Relaxed point defects in TaFeSi (Pnma)

Each is one defect in a periodic cell, named by the atoms that it adds and removes. Nearby atoms may have rearranged, and its site needn't be the most stable one. Unless it was free, the lattice is the bulk crystal's, which may come from another functional.

One Ta vacancy (Fe24Si24Ta23), relaxed in LDA:
71
Lattice="6.084 3.6792 6.8403 6.084 -3.6792 -6.8403 0 14.7168 6.8403" pbc="T T T"
Fe 6.151 -2.743 -5.617
Si 7.35 -0.941 -4.293
Fe 5.166 -0.948 -3.879
Fe 7.02 0.913 -2.977
Si 4.769 0.925 -2.701
Ta 8.993 -0.91 -2.18
Ta 2.951 -0.833 -2.105
Ta 6.025 2.71 -1.278
Ta 5.989 6.451 -1.294
Si 7.765 4.596 -0.758
Si 7.911 0.93 -0.712
Si 1.576 0.932 -0.633
Fe 3.892 0.928 -0.482
Fe 3.935 4.62 -0.46
Fe 2.125 2.802 0.439
Fe 8.259 2.779 0.482
Fe 8.225 6.426 0.452
Si 10.55 2.603 0.732
Si 4.379 2.768 0.755
Si 4.363 6.468 0.751
Ta 6.166 0.929 1.257
Ta 6.143 4.622 1.304
Ta 6.151 8.241 1.291
Ta 9.213 4.541 2.111
Ta 3.113 4.607 2.126
Ta 3.129 8.35 2.1
Ta 9.197 8.299 2.139
Si 1.366 6.467 2.638
Si 7.354 10.18 2.556
Si 7.405 2.782 2.668
Si 7.454 6.422 2.665
Fe 5.168 2.767 2.961
Fe 5.199 6.457 2.955
Fe 11.282 6.452 2.958
Fe 5.165 10.194 2.965
Fe 7 8.316 3.844
Fe 6.937 11.982 3.807
Fe 6.94 4.613 3.946
Fe 0.899 8.276 3.88
Si 4.743 8.315 4.132
Si 4.699 4.613 4.198
Si 10.816 8.269 4.214
Si 4.697 11.99 4.24
Ta 9.054 6.384 4.741
Ta 2.952 6.471 4.707
Ta 2.952 10.084 4.709
Ta 9.014 10.148 4.672
Ta 6.049 6.535 5.474
Ta 5.987 10.131 5.547
Ta 6.012 13.866 5.564
Si 7.767 11.985 6.037
Si 7.795 8.322 6.062
Si 1.71 11.94 6.065
Fe 3.972 8.196 6.391
Fe 3.927 11.966 6.401
Fe 10.05 12.073 6.383
Fe 8.229 10.162 7.273
Fe 2.119 13.782 7.284
Fe 8.257 13.792 7.311
Si 4.358 10.117 7.604
Si 4.373 13.814 7.609
Si 10.551 13.975 7.576
Ta 6.144 8.342 8.128
Ta 6.154 11.957 8.11
Ta 3.082 15.661 8.945
Ta 9.181 15.644 8.965
Si 7.402 13.796 9.49
Fe 5.168 13.787 9.807
Fe 6.987 15.64 10.698
Si 4.709 15.632 10.987
Ta 6.037 17.407 12.317

One Fe vacancy (Fe23Si24Ta24), relaxed in LDA:
71
Lattice="6.084 3.6792 6.8403 6.084 -3.6792 -6.8403 0 14.7168 6.8403" pbc="T T T"
Ta 6.117 -2.76 -5.539
Si 7.397 -1.037 -4.099
Fe 5.142 -0.886 -3.885
Fe 6.972 0.868 -2.961
Si 4.718 0.931 -2.626
Ta 2.973 -0.972 -2.13
Ta 9.079 -0.899 -2.095
Ta 6.003 2.771 -1.291
Ta 6.005 6.433 -1.297
Si 1.705 0.91 -0.763
Si 7.763 0.915 -0.76
Si 7.796 4.613 -0.784
Fe 10.028 0.921 -0.454
Fe 3.942 4.595 -0.456
Fe 3.941 0.915 -0.445
Fe 8.214 2.764 0.44
Fe 2.137 2.766 0.455
Fe 8.236 6.445 0.465
Si 4.382 2.752 0.775
Si 10.444 2.771 0.756
Si 4.401 6.441 0.782
Ta 6.157 0.91 1.291
Ta 6.166 4.598 1.286
Ta 6.173 8.335 1.297
Ta 3.091 4.565 2.119
Ta 9.199 4.609 2.124
Ta 3.11 8.265 2.116
Ta 9.173 8.307 2.119
Si 7.43 2.759 2.645
Si 7.414 6.459 2.65
Si 1.331 6.414 2.65
Si 7.396 10.234 2.743
Fe 5.195 2.757 2.962
Fe 5.185 6.449 2.969
Fe 11.27 6.424 2.97
Fe 5.142 10.081 2.957
Fe 6.992 4.604 3.869
Fe 0.908 8.269 3.87
Fe 6.973 8.325 3.876
Si 4.867 11.956 4.113
Si 4.743 4.601 4.16
Si 4.722 8.26 4.21
Si 10.829 8.272 4.165
Ta 2.951 6.411 4.712
Ta 9.033 6.462 4.717
Ta 9.081 10.089 4.745
Ta 2.98 10.17 4.706
Ta 5.979 10.12 5.55
Ta 5.979 13.79 5.549
Ta 6.003 6.416 5.56
Si 7.764 8.28 6.078
Si 7.746 11.949 6.077
Si 1.687 11.953 6.076
Fe 3.945 8.293 6.386
Fe 9.994 11.943 6.361
Fe 3.948 11.956 6.362
Fe 8.241 10.107 7.31
Fe 2.136 13.78 7.304
Fe 8.222 13.796 7.296
Si 4.396 10.12 7.627
Si 4.378 13.795 7.615
Si 10.449 13.783 7.592
Ta 6.174 8.224 8.137
Ta 6.159 11.957 8.133
Ta 3.111 15.636 8.963
Ta 9.206 15.637 8.982
Si 7.431 13.794 9.49
Fe 5.195 13.796 9.803
Fe 6.988 15.636 10.715
Si 4.734 15.637 11.021
Ta 6.007 17.489 12.392

One Si vacancy (Fe24Si23Ta24), relaxed in LDA:
71
Lattice="6.084 3.6792 6.8403 6.084 -3.6792 -6.8403 0 14.7168 6.8403" pbc="T T T"
Ta 6.143 -2.775 -5.55
Si 7.434 -0.911 -4.201
Fe 5.183 -0.907 -3.908
Fe 6.984 0.916 -2.962
Si 4.76 0.911 -2.635
Ta 2.965 -0.91 -2.141
Ta 6.012 2.771 -1.29
Ta 5.998 6.46 -1.273
Si 7.798 0.871 -0.779
Si 7.779 4.614 -0.764
Si 1.699 0.902 -0.749
Fe 3.953 0.923 -0.449
Fe 10.016 0.891 -0.447
Fe 3.922 4.629 -0.43
Fe 8.21 2.74 0.438
Fe 2.133 2.779 0.448
Fe 8.243 6.441 0.464
Si 10.45 2.747 0.761
Si 4.373 2.779 0.767
Si 4.371 6.466 0.782
Ta 6.149 0.935 1.296
Ta 6.159 4.619 1.287
Ta 6.168 8.264 1.277
Ta 3.108 4.646 2.115
Ta 9.209 4.613 2.135
Ta 9.226 8.273 2.124
Ta 3.146 8.278 2.178
Si 7.432 2.77 2.636
Si 7.428 10.097 2.647
Si 7.422 6.44 2.665
Si 1.33 6.456 2.676
Fe 5.18 2.773 2.951
Fe 5.171 6.436 2.999
Fe 11.248 6.466 2.983
Fe 5.181 10.1 2.954
Fe 6.985 11.956 3.849
Fe 6.96 4.595 3.886
Fe 0.861 8.281 3.891
Fe 6.996 8.279 3.887
Si 4.722 11.961 4.139
Si 4.684 4.557 4.213
Si 10.766 8.317 4.246
Si 4.777 8.292 4.25
Ta 9.044 6.414 4.729
Ta 2.965 6.46 4.721
Ta 2.969 10.112 4.702
Ta 8.983 10.336 4.79
Ta 8.987 13.575 4.78
Ta 6.084 10.237 5.518
Ta 6.078 13.696 5.508
Ta 6.014 6.403 5.552
Si 7.79 8.323 6.067
Si 1.722 11.957 6.061
Fe 9.986 11.952 6.346
Fe 3.945 8.28 6.405
Fe 3.992 11.958 6.373
Fe 8.149 10.297 7.244
Fe 8.145 13.611 7.232
Fe 2.166 13.79 7.299
Si 4.412 10.13 7.604
Si 4.415 13.787 7.597
Si 10.455 13.76 7.604
Ta 6.145 8.277 8.14
Ta 6.269 11.954 8.058
Ta 9.182 15.589 8.937
Ta 3.11 15.625 8.957
Si 7.415 13.776 9.5
Fe 5.168 13.767 9.797
Fe 7.006 15.64 10.696
Si 4.792 15.632 10.968
Ta 6.002 17.46 12.397
